Relaxed structures from a DFT study of a C dangling bond (backed by three Si) near the interface of nitrided SiO2 on 4H-SiC(11-20)

They can include metastable forms and reference structures, such as a clean host or a free molecule. Learned potentials proposed many of the starting structures, and made any amorphous part.

A periodic cell (C136H7N24O120Si214, net moment 1 μB), relaxed in HSE06:
501
Lattice="10.6618 10.0772 0 -10.6618 10.0772 0 0.2082 1.0451 27.3764" pbc="T T T"
Si -8.029 10.245 0.616
Si 2.635 10.244 0.614
C -7.94 12.205 0.583
C 2.722 12.205 0.582
Si 0.949 2.881 0.657
Si -0.71 5.387 0.694
Si -4.464 7.813 0.729
Si 6.188 7.802 0.721
C -4.36 9.687 0.719
Si -2.65 10.479 0.742
Si 8.028 10.495 0.734
Si 0.95 12.957 0.656
Si -0.711 15.464 0.694
Si 4.586 5.278 0.799
Si 0.939 7.842 0.786
C 6.376 9.644 0.842
Si -4.401 12.927 0.802
Si 6.261 12.924 0.8
Si 4.591 15.356 0.798
Si 0.938 17.918 0.788
N -4.452 4.598 0.918
N 0.873 4.641 0.87
N -6.032 7.03 0.927
N 4.622 7.029 0.927
N -0.646 7.134 0.918
N -9.655 9.603 0.871
N 1.008 9.603 0.871
N -2.817 12.225 0.931
N 7.85 12.233 0.928
N -4.454 14.677 0.917
N 0.873 14.718 0.869
N -0.647 17.211 0.917
C 0.04 2.127 2.147
C -1.728 4.667 2.136
C -7.043 9.655 2.14
C 3.617 9.655 2.141
C 0.039 12.203 2.146
C -1.728 14.741 2.134
Si 0.08 0.238 2.188
Si -1.751 2.778 2.192
C 3.579 4.637 2.236
Si -3.498 5.28 2.212
Si 1.816 5.27 2.217
C -3.454 7.168 2.165
C 1.877 7.151 2.233
C 7.208 7.163 2.165
Si -7.013 7.748 2.222
Si 3.647 7.748 2.223
Si -1.679 7.796 2.194
C -1.699 9.698 2.167
C 8.969 9.7 2.168
Si -5.287 10.337 2.215
Si 0.076 10.313 2.185
Si 5.366 10.345 2.224
Si -7.083 12.817 2.217
Si 3.578 12.819 2.215
Si -1.753 12.851 2.19
C 3.579 14.715 2.235
Si 1.816 15.348 2.216
Si -3.499 15.354 2.213
C 1.878 17.228 2.232
Si -1.68 17.874 2.192
C -5.319 12.219 2.261
C 5.343 12.222 2.262
Si 0.917 2.75 3.733
Si -0.84 5.282 3.734
Si -4.362 7.795 3.741
Si 6.3 7.795 3.741
C -4.375 9.688 3.738
C 6.287 9.688 3.75
Si -7.942 10.292 3.72
Si -2.593 10.323 3.742
Si 2.717 10.293 3.721
Si 8.068 10.324 3.741
C -7.971 12.191 3.738
C 2.69 12.192 3.738
Si 0.916 12.827 3.732
Si -0.841 15.358 3.733
C 0.933 4.642 3.759
C -4.378 4.658 3.77
Si 4.494 5.271 3.772
C -6.142 7.172 3.777
C -0.829 7.182 3.76
C 4.52 7.172 3.777
Si 0.958 7.791 3.763
C -9.722 9.684 3.752
C 0.938 9.684 3.751
C -2.6 12.225 3.761
C 8.061 12.226 3.76
Si -4.392 12.84 3.773
Si 6.27 12.843 3.775
C -4.379 14.734 3.77
C 0.933 14.72 3.758
Si 4.494 15.349 3.772
C -0.83 17.259 3.758
Si 0.958 17.868 3.763
Si 0.059 0.238 5.29
C 0.047 2.131 5.282
Si -1.724 2.76 5.296
C -1.724 4.649 5.279
C 3.603 4.638 5.297
Si -3.497 5.282 5.297
Si 1.827 5.271 5.291
C -3.484 7.175 5.282
C 1.844 7.168 5.293
C 7.177 7.175 5.281
Si -7.041 7.794 5.297
Si -1.711 7.799 5.291
Si 3.621 7.795 5.297
C -7.047 9.683 5.271
C -1.717 9.687 5.283
C 3.613 9.684 5.271
C 8.945 9.687 5.283
Si -5.268 10.314 5.278
Si 0.059 10.315 5.29
Si 5.391 10.315 5.285
C -5.283 12.208 5.295
C 0.048 12.208 5.282
C 5.378 12.21 5.296
Si -7.064 12.825 5.281
Si -1.725 12.837 5.296
Si 3.597 12.826 5.282
C -1.724 14.726 5.278
C 3.603 14.715 5.297
Si 1.826 15.348 5.291
Si -3.497 15.358 5.297
C 1.843 17.245 5.293
Si -1.712 17.876 5.291
Si 0.939 2.755 6.819
C -4.388 4.648 6.829
C 0.941 4.643 6.826
Si -0.831 5.279 6.818
Si 4.497 5.275 6.828
C -6.156 7.171 6.831
C -0.823 7.172 6.823
C 4.506 7.171 6.831
Si -4.381 7.797 6.815
Si 0.952 7.795 6.823
Si 6.281 7.797 6.815
C -9.715 9.684 6.83
C -4.384 9.685 6.815
C 0.947 9.684 6.83
C 6.277 9.685 6.819
Si -7.94 10.315 6.816
Si -2.608 10.318 6.82
Si 2.72 10.315 6.817
Si 8.054 10.318 6.821
C -7.948 12.208 6.823
C -2.616 12.212 6.831
C 2.714 12.208 6.824
C 8.046 12.212 6.831
Si -4.393 12.836 6.826
Si 0.939 12.832 6.819
Si 6.269 12.837 6.827
C -4.388 14.725 6.829
C 0.941 14.721 6.826
Si -0.831 15.356 6.818
Si 4.496 15.352 6.828
C -0.824 17.25 6.823
Si 0.952 17.872 6.823
C -3.488 7.173 8.344
C 7.174 7.173 8.345
Si -5.275 10.319 8.348
C 0.05 2.131 8.357
Si -1.725 2.756 8.366
C -1.723 4.645 8.356
C 3.606 4.646 8.36
Si -3.496 5.28 8.358
Si 1.831 5.276 8.357
C 1.842 7.171 8.351
Si -7.045 7.797 8.363
Si -1.713 7.796 8.353
Si 3.616 7.797 8.363
C -7.051 9.687 8.357
C -1.717 9.685 8.357
C 3.61 9.687 8.358
C 8.945 9.685 8.357
Si 0.058 10.315 8.37
Si 5.387 10.319 8.35
C -5.283 12.212 8.354
C 0.05 12.208 8.357
C 5.378 12.212 8.354
Si -7.058 12.834 8.364
Si -1.726 12.833 8.366
Si 3.603 12.834 8.364
C -1.723 14.722 8.355
C 3.606 14.723 8.36
Si -3.497 15.357 8.358
Si 1.831 15.353 8.357
C 1.842 17.248 8.351
Si -1.713 17.873 8.353
Si 0.058 20.392 8.37
Si 0.932 2.752 9.897
C 0.939 4.641 9.89
C -4.388 4.65 9.892
Si -0.837 5.273 9.893
Si 4.5 5.28 9.891
C -6.148 7.176 9.898
C -0.819 7.168 9.881
C 4.514 7.176 9.898
Si -4.373 7.799 9.877
Si 0.958 7.793 9.884
Si 6.289 7.799 9.878
C -9.713 9.683 9.918
C -4.382 9.687 9.875
C 0.948 9.683 9.918
C 6.28 9.687 9.876
Si -7.938 10.315 9.903
Si -2.606 10.317 9.893
Si 2.723 10.315 9.903
Si 8.056 10.317 9.894
C -7.951 12.21 9.908
C -2.62 12.211 9.904
C 2.711 12.21 9.908
C 8.042 12.211 9.904
Si -4.396 12.839 9.885
Si 0.932 12.829 9.897
Si 6.266 12.839 9.885
C -4.388 14.727 9.892
C 0.939 14.718 9.89
Si -0.837 15.35 9.893
Si 4.5 15.357 9.89
C -0.819 17.246 9.881
Si 0.958 17.87 9.884
C 0.041 2.126 11.43
C -1.738 4.639 11.435
C 3.62 4.655 11.424
Si -3.51 5.285 11.428
Si 1.835 5.266 11.418
C -3.48 7.181 11.403
C 1.855 7.173 11.402
C 7.182 7.181 11.403
Si -7.028 7.797 11.44
Si -1.694 7.798 11.413
Si 3.634 7.797 11.44
C -7.048 9.694 11.445
C -1.719 9.69 11.431
C 3.614 9.694 11.446
C 8.943 9.69 11.432
Si -5.262 10.322 11.404
Si 5.4 10.322 11.405
C -5.281 12.223 11.412
C 0.041 12.204 11.43
C 5.381 12.223 11.413
Si -7.069 12.84 11.448
Si 3.592 12.84 11.448
C -1.738 14.716 11.435
C 3.62 14.732 11.424
Si 1.835 15.343 11.418
Si -3.51 15.362 11.428
C 1.855 17.25 11.402
Si -1.694 17.875 11.413
Si -1.742 2.744 11.453
Si 0.057 10.307 11.468
Si -1.742 12.822 11.452
Si 0.057 20.384 11.468
Si -0.816 5.283 12.943
C -0.767 7.169 12.939
C -4.364 9.692 12.941
C 6.298 9.692 12.941
Si -0.816 15.36 12.943
C -0.767 17.246 12.939
Si 0.889 2.718 12.995
C 0.931 4.622 12.96
Si 4.482 5.288 12.982
C -6.103 7.171 13.002
C 4.559 7.171 13.002
Si -4.338 7.796 12.958
Si 1 7.788 12.955
Si 6.324 7.796 12.958
Si -7.954 10.336 12.99
Si -2.587 10.298 12.997
Si 2.708 10.336 12.99
Si 8.075 10.298 12.997
C -7.997 12.22 13.026
C -2.643 12.203 13.027
C 2.665 12.22 13.026
C 8.019 12.203 13.027
Si -4.412 12.847 12.965
Si 0.889 12.796 12.995
Si 6.25 12.847 12.965
C -4.395 14.737 13.003
C 0.931 14.7 12.96
C 6.267 14.737 13.003
Si 4.482 15.366 12.982
Si 1 17.865 12.955
C 0.953 9.676 13.067
C 0.953 19.754 13.067
N 2.02 7.104 14.214
N -5.441 12.218 14.236
N 5.221 12.218 14.236
N 2.02 17.181 14.214
N -0.089 2.002 14.304
N 3.49 4.625 14.291
N -3.33 7.137 14.25
N -1.647 9.577 14.33
N 9.015 9.577 14.33
N -0.089 12.079 14.303
N 3.49 14.702 14.291
N -3.33 17.214 14.251
Si -3.417 5.382 14.446
Si 1.883 5.372 14.387
Si -1.721 7.815 14.412
Si -5.314 10.457 14.355
Si 5.348 10.457 14.356
Si 1.883 15.449 14.387
Si -3.416 15.459 14.446
Si -1.72 17.893 14.412
Si -1.668 2.767 14.517
C -1.661 4.67 14.529
Si -7.071 7.822 14.461
Si 3.59 7.822 14.461
C -7.01 9.687 14.463
C 3.652 9.687 14.464
Si -1.668 12.844 14.517
Si -7.019 12.951 14.452
Si 3.643 12.952 14.452
C -1.661 14.747 14.529
Si -0.063 10.33 14.552
Si -0.062 20.407 14.552
H -7.518 10.042 15.369
H 3.143 10.042 15.369
O -4.322 10.121 15.575
O 6.34 10.121 15.575
O 0.919 5.162 15.704
O -1.015 7.113 15.721
O 0.919 15.239 15.703
O -1.015 17.19 15.721
O -4.198 4.946 15.791
H -2.243 12.351 15.786
H 8.419 12.351 15.786
O -4.198 15.022 15.791
Si -0.679 5.507 15.895
O -6.494 7.327 15.895
O 4.168 7.327 15.895
Si -0.678 15.584 15.895
O -7.511 12.606 15.982
O 3.15 12.606 15.982
O 0.437 9.914 16.075
O 0.438 19.991 16.076
O 4.155 4.684 17.105
O 4.155 14.761 17.105
Si -4.284 10.019 17.156
Si 6.379 10.019 17.156
Si -4.928 15.134 17.208
Si 5.734 15.134 17.208
O -1.112 5.077 17.393
Si -6.038 7.598 17.416
Si 4.624 7.599 17.417
Si -7.325 13.404 17.398
Si 3.336 13.404 17.398
O -1.11 15.155 17.393
O -5.544 9.123 17.608
O 5.119 9.123 17.608
O -2.914 9.337 17.598
O 7.749 9.336 17.597
O -4.836 6.57 17.75
O 5.827 6.57 17.749
Si 0.527 9.98 17.709
Si 0.527 20.057 17.71
O -4.262 11.493 17.764
O 6.401 11.492 17.764
O 0.41 1.448 18.127
O 1.906 3.579 18.073
O 0.411 11.525 18.127
O 1.907 13.656 18.074
O -4.257 14.082 18.225
O 6.405 14.082 18.225
O -8.724 9.421 18.269
O 1.938 9.42 18.266
O 3.418 7.335 18.454
O -6.441 12.592 18.493
O 4.222 12.591 18.492
O 3.417 17.412 18.454
O -0.601 9.169 18.554
O -0.601 19.246 18.555
Si -4.835 12.653 18.698
Si 5.827 12.653 18.697
Si 0.946 2.674 19.009
Si -0.789 5.033 18.973
Si -2.148 9.296 19.011
Si 8.514 9.294 19.01
Si 0.946 12.75 19.009
Si -0.788 15.11 18.973
O 0.437 6.04 19.32
Si -7.925 8.5 19.339
Si 2.737 8.501 19.338
O 0.437 16.117 19.322
O -0.348 3.545 19.416
O -0.348 13.621 19.416
O -2.768 8.036 19.803
O -2.769 18.111 19.802
O -2.045 5.505 19.887
O -2.408 10.601 19.943
O 8.253 10.599 19.943
O -2.044 15.582 19.888
O -6.726 9.301 20.062
O 3.934 9.304 20.06
O -4.357 12.424 20.206
O 6.305 12.424 20.205
O -8.867 12.267 20.29
O 1.795 12.267 20.292
O 1.786 7.898 20.501
O 1.786 17.975 20.503
Si 0.659 6.78 20.745
Si 0.658 16.858 20.747
Si -2.228 6.868 20.764
Si -2.229 16.945 20.763
Si -3.465 11.302 20.955
Si 7.195 11.3 20.954
O -0.761 7.396 21.231
O -0.763 17.474 21.231
O -4.53 10.172 21.444
O 6.129 10.171 21.443
Si -6.109 9.787 21.467
Si 4.55 9.788 21.467
O -6.932 11.12 21.819
O 3.728 11.121 21.821
Si -8.319 11.923 21.754
Si 2.342 11.925 21.756
O 1.03 5.709 21.905
O 1.027 15.788 21.91
O -3.196 6.625 22.024
O -3.197 16.701 22.023
O -2.621 12.062 22.112
O 8.041 12.059 22.111
O -6.351 8.604 22.539
O 4.306 8.603 22.536
O -9.487 11.059 22.481
O 1.174 11.062 22.483
O -8 13.242 22.64
O 2.66 13.245 22.641
O -0.987 4.124 22.658
O -0.988 14.203 22.668
O -3.665 14.31 22.95
O 6.998 14.31 22.944
Si -2.346 3.287 23.038
Si -2.347 13.364 23.044
Si 0.178 5.158 23.172
Si 0.178 15.239 23.178
Si -3.821 5.811 23.29
Si -3.822 15.889 23.291
O -5.355 6.326 23.551
O 5.307 6.327 23.551
Si -5.724 7.899 23.843
Si 4.937 7.901 23.841
O -0.475 6.368 23.991
O -0.476 16.45 23.995
O -4.272 8.541 24.074
O 6.389 8.547 24.064
Si -9.646 10.853 24.075
Si 1.018 10.855 24.078
Si 2.32 3.394 24.203
O 1.207 4.543 24.244
Si 2.321 13.475 24.205
O 1.209 14.625 24.248
O -0.531 10.736 24.448
O 10.128 10.736 24.44
O -8.769 9.597 24.54
O 1.897 9.599 24.54
O -2.097 12.861 24.568
O 8.569 12.866 24.563
O -2.967 5.997 24.663
O -2.969 16.078 24.663
O -9.017 12.142 24.823
O 1.647 12.146 24.825
O -3.103 10.522 25.032
O 7.556 10.53 25.033
Si -1.562 6.665 25.126
O -6.666 8.238 25.129
O 3.997 8.236 25.128
O -1.778 8.262 25.063
O -7.066 13.824 25.111
O 3.599 13.825 25.11
Si -1.566 16.748 25.127
O -1.785 18.345 25.067
Si -3.232 8.935 25.214
Si 7.422 8.944 25.209
Si -1.775 11.416 25.202
Si 8.885 11.42 25.196
Si -7.821 9.181 25.777
Si 2.844 9.181 25.778
O -1.125 6.132 26.591
O -3.756 8.404 26.639
O 6.889 8.408 26.628
O -7.277 10.493 26.627
O 3.385 10.491 26.629
Si -6.62 14.068 26.64
Si 4.047 14.064 26.639
O -1.129 16.213 26.592
H 0.418 3.618 26.797
O 1.887 8.374 26.806
O -1.503 11.41 26.788
O 9.167 11.417 26.781
H 0.419 13.695 26.796
O 1.887 18.453 26.807
O 4.113 5.615 26.868
O -5.07 13.549 26.851
O 5.595 13.542 26.852
O 4.118 15.689 26.868
H -4.691 11.077 27.205

A periodic cell (C136H7N24O120Si214, charge -1), relaxed in HSE06:
501
Lattice="10.6618 10.0772 0 -10.6618 10.0772 0 0.2082 1.0451 27.3764" pbc="T T T"
Si -8.029 10.248 0.62
Si 2.65 10.239 0.615
C -7.937 12.21 0.582
C 2.725 12.207 0.58
Si 0.948 2.881 0.66
Si -0.71 5.386 0.699
Si -4.464 7.813 0.732
Si 6.192 7.905 0.715
C -4.359 9.688 0.721
C 6.301 9.696 0.74
Si 7.932 10.45 0.736
Si -2.649 10.481 0.745
Si 0.955 12.956 0.658
Si -0.711 15.466 0.696
Si 4.601 5.304 0.798
Si 0.937 7.844 0.791
Si -4.398 12.935 0.807
Si 6.26 12.91 0.79
Si 4.59 15.356 0.8
Si 0.935 17.921 0.789
N -4.454 4.601 0.916
N 0.874 4.642 0.871
N -6.032 7.035 0.929
N 4.632 7.045 0.925
N -0.649 7.134 0.922
N -9.651 9.604 0.871
N 1.008 9.603 0.873
N -2.815 12.226 0.933
N 7.845 12.226 0.925
N -4.449 14.679 0.92
N 0.873 14.718 0.871
N -0.645 17.21 0.921
C 0.04 2.126 2.147
C -1.729 4.662 2.134
C -7.041 9.657 2.143
C 3.618 9.656 2.146
C 0.04 12.202 2.148
C -1.727 14.741 2.135
Si 0.066 0.235 2.183
Si -1.761 2.762 2.178
C 3.584 4.643 2.233
Si -3.501 5.275 2.208
Si 1.821 5.274 2.215
C -3.454 7.167 2.167
C 1.879 7.151 2.233
C 7.204 7.166 2.164
Si -7.013 7.749 2.222
Si -1.68 7.795 2.196
Si 3.655 7.757 2.215
C -1.698 9.699 2.168
C 8.971 9.702 2.167
Si -5.286 10.34 2.216
Si 0.081 10.312 2.185
Si 5.403 10.319 2.157
Si -7.079 12.825 2.216
Si 3.589 12.812 2.213
Si -1.75 12.855 2.19
C 3.58 14.715 2.238
Si 1.819 15.347 2.216
Si -3.496 15.373 2.21
C 1.879 17.229 2.233
Si -1.693 17.884 2.191
C -5.317 12.22 2.264
C 5.344 12.218 2.257
Si 0.915 2.749 3.728
Si -0.841 5.278 3.729
Si -4.361 7.794 3.74
Si 6.304 7.809 3.73
C -4.373 9.688 3.74
Si -7.943 10.295 3.719
Si -2.592 10.324 3.741
Si 2.727 10.29 3.713
Si 8.059 10.315 3.73
C -7.97 12.194 3.738
C 2.692 12.191 3.738
Si 0.92 12.826 3.73
Si -0.841 15.362 3.729
C 0.934 4.642 3.758
C -4.378 4.656 3.771
Si 4.497 5.279 3.768
C -6.141 7.172 3.778
C -0.829 7.181 3.761
C 4.521 7.175 3.778
Si 0.961 7.792 3.76
C -9.718 9.686 3.752
C 0.94 9.685 3.754
C 6.276 9.696 3.758
C -2.599 12.226 3.762
C 8.061 12.223 3.759
Si -4.39 12.846 3.773
Si 6.268 12.833 3.762
C -4.377 14.735 3.77
C 0.933 14.72 3.759
Si 4.496 15.346 3.77
C -0.828 17.259 3.759
Si 0.956 17.871 3.76
Si 0.057 0.237 5.284
C 0.048 2.131 5.282
Si -1.727 2.756 5.288
C -1.723 4.648 5.278
C 3.604 4.639 5.296
Si -3.497 5.279 5.292
Si 1.828 5.272 5.287
C -3.483 7.175 5.283
C 1.844 7.169 5.294
C 7.177 7.177 5.283
Si -7.041 7.795 5.295
Si -1.71 7.798 5.289
Si 3.624 7.797 5.292
C -7.045 9.684 5.272
C -1.716 9.687 5.284
C 3.613 9.685 5.276
C 8.945 9.688 5.284
Si -5.268 10.315 5.277
Si 0.061 10.315 5.287
Si 5.395 10.313 5.277
C -5.282 12.209 5.296
C 0.048 12.209 5.283
C 5.378 12.21 5.297
Si -7.063 12.828 5.278
Si -1.723 12.839 5.293
Si 3.6 12.824 5.277
C -1.723 14.727 5.278
C 3.603 14.715 5.298
Si 1.827 15.349 5.287
Si -3.497 15.364 5.292
C 1.844 17.246 5.294
Si -1.713 17.878 5.286
Si 0.939 2.755 6.815
C -4.388 4.648 6.83
C 0.942 4.643 6.826
Si -0.831 5.278 6.814
Si 4.498 5.277 6.824
C -6.155 7.171 6.832
C -0.823 7.172 6.824
C 4.507 7.172 6.832
Si -4.38 7.797 6.813
Si 0.953 7.795 6.82
Si 6.282 7.8 6.811
C -9.714 9.684 6.83
C -4.383 9.685 6.816
C 0.947 9.684 6.832
C 6.276 9.687 6.825
Si -7.94 10.315 6.813
Si -2.607 10.319 6.818
Si 2.722 10.315 6.814
Si 8.053 10.317 6.816
C -7.947 12.208 6.823
C -2.615 12.213 6.832
C 2.714 12.208 6.825
C 8.046 12.212 6.831
Si -4.392 12.838 6.823
Si 0.94 12.833 6.817
Si 6.269 12.835 6.821
C -4.388 14.726 6.83
C 0.941 14.721 6.826
Si -0.831 15.357 6.814
Si 4.497 15.351 6.825
C -0.823 17.25 6.824
Si 0.951 17.873 6.82
C -3.487 7.173 8.346
C 7.174 7.174 8.346
Si -5.274 10.319 8.345
Si 5.388 10.319 8.349
C 0.051 2.131 8.357
Si -1.726 2.756 8.362
C -1.722 4.645 8.356
C 3.607 4.646 8.36
Si -3.496 5.28 8.355
Si 1.831 5.277 8.354
C 1.843 7.171 8.352
Si -7.045 7.797 8.361
Si -1.713 7.796 8.351
Si 3.618 7.798 8.36
C -7.051 9.687 8.358
C -1.717 9.685 8.358
C 3.61 9.688 8.36
C 8.945 9.686 8.358
Si 0.059 10.315 8.368
C -5.283 12.213 8.354
C 0.051 12.208 8.358
C 5.379 12.213 8.356
Si -7.058 12.835 8.36
Si -1.725 12.834 8.364
Si 3.604 12.834 8.361
C -1.723 14.723 8.356
C 3.606 14.724 8.361
Si -3.496 15.359 8.355
Si 1.831 15.354 8.354
C 1.843 17.249 8.352
Si -1.713 17.874 8.35
Si 0.058 20.392 8.367
Si 0.932 2.752 9.894
C 0.939 4.641 9.89
C -4.388 4.65 9.893
Si -0.836 5.273 9.89
Si 4.5 5.28 9.888
C -6.148 7.177 9.899
C -0.818 7.169 9.882
C 4.514 7.177 9.899
Si -4.372 7.8 9.876
Si 0.959 7.793 9.882
Si 6.29 7.8 9.876
C -9.713 9.683 9.918
C -4.382 9.687 9.876
C 0.949 9.683 9.919
C 6.28 9.688 9.88
Si -7.938 10.315 9.9
Si -2.605 10.318 9.891
Si 2.724 10.315 9.901
Si 8.056 10.317 9.891
C -7.95 12.21 9.908
C -2.62 12.211 9.905
C 2.711 12.211 9.909
C 8.042 12.211 9.905
Si -4.396 12.839 9.883
Si 0.933 12.829 9.895
Si 6.266 12.839 9.883
C -4.388 14.728 9.893
C 0.939 14.718 9.891
Si -0.837 15.351 9.89
Si 4.5 15.357 9.888
C -0.818 17.246 9.882
Si 0.958 17.87 9.882
C 0.041 2.127 11.43
C -1.737 4.639 11.436
C 3.62 4.655 11.424
Si -3.509 5.285 11.426
Si 1.835 5.266 11.416
C -3.479 7.181 11.404
C 1.855 7.173 11.403
C 7.183 7.181 11.404
Si -7.027 7.797 11.438
Si -1.693 7.798 11.412
Si 3.635 7.798 11.438
C -7.048 9.695 11.446
C -1.719 9.69 11.432
C 3.614 9.695 11.447
C 8.943 9.69 11.433
Si -5.261 10.323 11.403
Si 5.401 10.323 11.405
C -5.28 12.224 11.413
C 0.041 12.204 11.431
C 5.381 12.224 11.414
Si -7.069 12.841 11.445
Si 3.593 12.841 11.446
C -1.737 14.716 11.436
C 3.62 14.733 11.425
Si 1.835 15.343 11.416
Si -3.509 15.362 11.426
C 1.855 17.25 11.403
Si -1.693 17.875 11.412
Si -1.742 2.744 11.45
Si 0.058 10.307 11.467
Si -1.742 12.822 11.451
Si 0.057 20.384 11.466
Si -0.816 5.283 12.941
C -0.767 7.169 12.939
C -4.364 9.692 12.941
C 6.298 9.692 12.943
Si -0.816 15.36 12.941
C -0.767 17.246 12.94
Si 0.889 2.718 12.993
C 0.931 4.623 12.96
Si 4.482 5.288 12.98
C -6.103 7.171 13.003
C 4.559 7.171 13.003
Si -4.337 7.796 12.957
Si 1.001 7.788 12.954
Si 6.325 7.796 12.958
Si -7.954 10.336 12.989
Si -2.587 10.298 12.996
Si 2.708 10.336 12.99
Si 8.075 10.298 12.996
C -7.997 12.22 13.025
C -2.643 12.203 13.027
C 2.665 12.22 13.027
C 8.019 12.203 13.027
Si -4.412 12.846 12.964
Si 0.889 12.796 12.994
Si 6.25 12.846 12.964
C -4.395 14.737 13.004
C 0.931 14.7 12.96
C 6.267 14.737 13.004
Si 4.482 15.365 12.981
Si 1.001 17.865 12.954
C 0.954 9.677 13.068
C 0.954 19.754 13.068
N 2.02 7.104 14.216
N -5.441 12.218 14.237
N 5.221 12.218 14.238
N 2.02 17.181 14.216
N -0.088 2.003 14.305
N 3.49 4.624 14.291
N -3.33 7.137 14.252
N -1.647 9.577 14.331
N 9.015 9.577 14.332
N -0.089 12.08 14.305
N 3.49 14.702 14.292
N -3.33 17.214 14.252
Si -3.417 5.382 14.446
Si 1.883 5.371 14.386
Si -1.72 7.815 14.411
Si -5.314 10.457 14.354
Si 5.348 10.457 14.356
Si 1.883 15.449 14.386
Si -3.417 15.46 14.446
Si -1.72 17.892 14.411
Si -1.668 2.766 14.516
C -1.661 4.669 14.529
Si -7.071 7.822 14.461
Si 3.591 7.822 14.461
C -7.01 9.687 14.463
C 3.652 9.687 14.465
Si -1.668 12.844 14.516
Si -7.02 12.951 14.45
Si 3.643 12.952 14.452
C -1.661 14.747 14.529
Si -0.062 10.33 14.552
Si -0.062 20.408 14.552
H -7.519 10.042 15.368
H 3.143 10.042 15.37
O -4.324 10.118 15.576
O 6.339 10.121 15.577
O 0.919 5.162 15.704
O -1.016 7.113 15.722
O 0.919 15.239 15.704
O -1.015 17.19 15.723
O -4.197 4.946 15.792
H -2.242 12.352 15.787
H 8.42 12.352 15.787
O -4.197 15.024 15.793
Si -0.678 5.506 15.895
O -6.495 7.329 15.897
O 4.167 7.327 15.896
Si -0.679 15.584 15.895
O -7.514 12.606 15.981
O 3.15 12.607 15.983
O 0.437 9.914 16.077
O 0.435 19.993 16.079
O 4.154 4.683 17.105
O 4.154 14.762 17.106
Si -4.284 10.018 17.156
Si 6.376 10.019 17.158
Si -4.929 15.134 17.208
Si 5.734 15.134 17.208
O -1.11 5.076 17.393
Si -6.039 7.598 17.418
Si 4.62 7.599 17.418
Si -7.327 13.402 17.396
Si 3.336 13.404 17.399
O -1.112 15.153 17.392
O -5.543 9.122 17.612
O 5.116 9.123 17.609
O -2.914 9.336 17.599
O 7.746 9.337 17.6
Si 0.527 9.981 17.711
Si 0.525 20.056 17.713
O -4.836 6.57 17.75
O 5.822 6.569 17.752
O -4.26 11.492 17.761
O 6.397 11.493 17.763
O 0.415 1.446 18.136
O 1.907 3.577 18.075
O 0.407 11.527 18.127
O 1.905 13.656 18.074
O -4.26 14.081 18.225
O 6.403 14.082 18.225
O -8.727 9.414 18.27
O 1.938 9.425 18.272
O 3.413 7.337 18.454
O -6.441 12.587 18.489
O 4.22 12.593 18.494
O 3.417 17.41 18.456
O -0.602 9.17 18.556
O -0.605 19.246 18.557
Si -4.836 12.65 18.697
Si 5.826 12.652 18.701
Si 0.95 2.673 19.017
Si -0.787 5.034 18.973
Si -2.149 9.294 19.012
Si 8.51 9.295 19.015
Si 0.945 12.751 19.012
Si -0.791 15.111 18.973
O 0.437 6.042 19.319
Si -7.929 8.496 19.343
Si 2.736 8.503 19.343
O 0.434 16.118 19.319
O -0.346 3.545 19.417
O -0.35 13.622 19.415
O -2.77 8.033 19.802
O -2.774 18.11 19.802
O -2.045 5.505 19.885
O -2.411 10.599 19.943
O 8.25 10.6 19.945
O -2.048 15.583 19.885
O -6.732 9.299 20.064
O 3.937 9.3 20.065
O -4.362 12.42 20.204
O 6.304 12.423 20.207
O -8.862 12.272 20.298
O 1.794 12.264 20.291
O 1.782 7.899 20.502
O 1.783 17.968 20.505
Si 0.657 6.78 20.747
Si 0.652 16.853 20.748
Si -2.231 6.866 20.765
Si -2.235 16.944 20.767
Si -3.471 11.298 20.957
Si 7.195 11.302 20.963
O -0.764 7.397 21.228
O -0.767 17.475 21.227
O -4.535 10.165 21.439
O 6.129 10.172 21.445
Si -6.114 9.782 21.471
Si 4.551 9.785 21.476
O -6.933 11.118 21.821
O 3.726 11.119 21.819
Si -8.317 11.929 21.766
Si 2.339 11.922 21.759
O 1.026 5.707 21.904
O 1.015 15.778 21.905
O -3.2 6.622 22.022
O -3.202 16.697 22.024
O -2.631 12.057 22.114
O 8.044 12.065 22.109
O -6.351 8.597 22.539
O 4.31 8.6 22.542
O -9.487 11.074 22.494
O 1.17 11.056 22.479
O -7.985 13.25 22.643
O 2.655 13.244 22.64
O -0.986 4.124 22.662
O -1.003 14.198 22.654
O -3.679 14.308 22.94
Si -2.361 13.364 23.043
O 7.002 14.309 22.951
Si -2.342 3.282 23.054
Si 0.178 5.158 23.176
Si 0.161 15.231 23.175
Si -3.819 5.808 23.296
Si -3.83 15.887 23.295
O 5.296 6.32 23.547
O -5.353 6.324 23.553
Si -5.723 7.897 23.849
Si 4.928 7.894 23.855
O -0.474 6.372 23.988
O -0.489 16.443 23.987
O -4.27 8.541 24.07
O 6.377 8.527 24.094
Si 1.011 10.849 24.076
Si -9.639 10.864 24.093
Si 2.334 3.405 24.209
O 1.213 4.547 24.242
Si 2.313 13.472 24.207
O 1.185 14.608 24.242
O -0.542 10.749 24.434
O -8.752 9.606 24.538
O 1.873 9.582 24.534
O 10.144 10.75 24.47
O -2.111 12.866 24.567
O 8.577 12.864 24.572
O -2.963 6.004 24.663
O -2.97 16.059 24.663
O 1.647 12.136 24.819
O -8.99 12.15 24.83
O -3.109 10.525 25.025
O 7.571 10.517 24.977
O -1.789 18.338 25.049
Si -1.558 6.671 25.129
O -6.661 8.24 25.132
O 3.968 8.219 25.124
O -1.777 8.268 25.059
O -7.053 13.845 25.111
O 3.58 13.846 25.109
Si -1.573 16.746 25.129
Si -3.233 8.938 25.214
Si 7.42 8.945 25.232
Si -1.783 11.421 25.202
Si 8.879 11.414 25.222
Si -7.816 9.184 25.784
Si 2.824 9.174 25.779
O -1.118 6.139 26.59
O -3.756 8.409 26.637
O -7.269 10.495 26.631
O 3.35 10.489 26.613
Si -6.613 14.082 26.646
Si 4.041 14.082 26.639
O -1.123 16.21 26.589
O 6.93 8.393 26.655
H 0.423 3.618 26.797
O 1.866 8.365 26.804
O -1.509 11.41 26.785
O 9.138 11.396 26.802
O 5.592 13.599 26.824
H 0.418 13.694 26.801
O 1.887 18.456 26.807
O 4.122 5.627 26.871
O -5.067 13.553 26.855
O 4.091 15.712 26.872
H -4.691 11.08 27.209
